Relaxed crystal structures

MoO3 (P4/nmm), relaxed in r2SCAN+U:
{"group": "P4/nmm", "origin": 2, "cell": {"a": 5.25, "c": 4.124}, "sites": [["Mo", "2c", 0.25, 0.25, 0.0863], ["O", "2c", 0.25, 0.25, 0.4981], ["O", "4d", 0, 0, 0]]}

MoO3 (P4/ncc), relaxed in r2SCAN+U:
{"group": "P4/ncc", "origin": 2, "cell": {"a": 5.139, "c": 8.265}, "sites": [["Mo", "4c", 0.25, 0.25, 0.2945], ["O", "4c", 0.25, 0.25, 0.5], ["O", "8f", 0.0524, -0.0524, 0.25]]}

MoO3 (P4bm), no spin, relaxed in r2SCAN+U:
{"group": "P4bm", "cell": {"a": 5.181, "c": 4.069}, "sites": [["Mo", "2a", 0, 0, 0.087], ["O", "2a", 0, 0, 0.5049], ["O", "4c", 0.3006, 0.8006, 0.0083]]}

MoO3 (Cmcm), relaxed in r2SCAN+U:
{"group": "Cmcm", "cell": {"a": 7.422, "b": 8.101, "c": 7.42}, "sites": [["Mo", "8g", 0.2548, 0.0441, 0.25], ["O", "8g", 0.2865, 0.252, 0.25], ["O", "8e", 0.2493, 0, 0], ["O", "4c", 0, 0.0385, 0.25], ["O", "4c", 0, 0.4767, 0.25]]}

NaMo2O4 (P-1), relaxed in r2SCAN+U:
{"group": "P-1", "cell": {"a": 5.34, "b": 3.218, "c": 6.658, "alpha": 118.78, "beta": 106.12, "gamma": 90.01}, "sites": [["Na", "1a", 0, 0, 0], ["Mo", "1b", 0, 0, 0.5], ["Mo", "1h", 0.5, 0.5, 0.5], ["O", "2i", 0.2118, 0.6659, 0.6866], ["O", "2i", 0.2547, 0.8063, 0.3052]]}

NaMo2O4 (P-1), relaxed in r2SCAN:
{"group": "P-1", "cell": {"a": 5.752, "b": 5.761, "c": 6.75, "alpha": 114.56, "beta": 90.22, "gamma": 120.84}, "sites": [["Na", "2i", -0.0692, 0.2116, 0.0141], ["Mo", "2i", 0.009, 0.7834, 0.4922], ["Mo", "2i", 0.529, 0.7861, 0.4847], ["O", "2i", 0.2317, 0.7012, 0.6662], ["O", "2i", 0.2398, 0.2422, 0.7434], ["O", "2i", 0.2736, 0.2901, 0.3128], ["O", "2i", 0.2467, 0.7494, 0.2673]]}

Mo2O5 (C2/c), relaxed in r2SCAN+U:
{"group": "C2/c", "cell": {"a": 12.748, "b": 4.748, "c": 5.477, "beta": 102.49}, "sites": [["Mo", "8f", 0.1405, 0.2503, 0.2775], ["O", "4e", 0, 0.1085, 0.25], ["O", "8f", 0.109, 0.5517, 0.4768], ["O", "8f", 0.2955, 0.4373, 0.3663]]}

MoO3 (Ima2), relaxed in r2SCAN+U:
{"group": "Ima2", "cell": {"a": 5.29, "b": 5.196, "c": 7.96}, "sites": [["Mo", "4b", 0.25, 0.2605, 0.0393], ["O", "4b", 0.25, 0.3227, 0.2493], ["O", "4a", 0, 0, 0.0333], ["O", "4a", 0, 0, 0.4701]]}

MoO3 (Cm), no spin, relaxed in r2SCAN+U:
{"group": "Cm", "cell": {"a": 9.213, "b": 5.422, "c": 5.382, "beta": 125.25}, "sites": [["Mo", "2a", 0, 0, 0], ["Mo", "2a", 0.4847, 0, 0.4987], ["O", "2a", 0.2226, 0, 0.1109], ["O", "2a", 0.7178, 0, 0.7395], ["O", "4b", 0.0038, 0.2491, 0.2099], ["O", "4b", 0.4353, 0.2512, 0.6443]]}
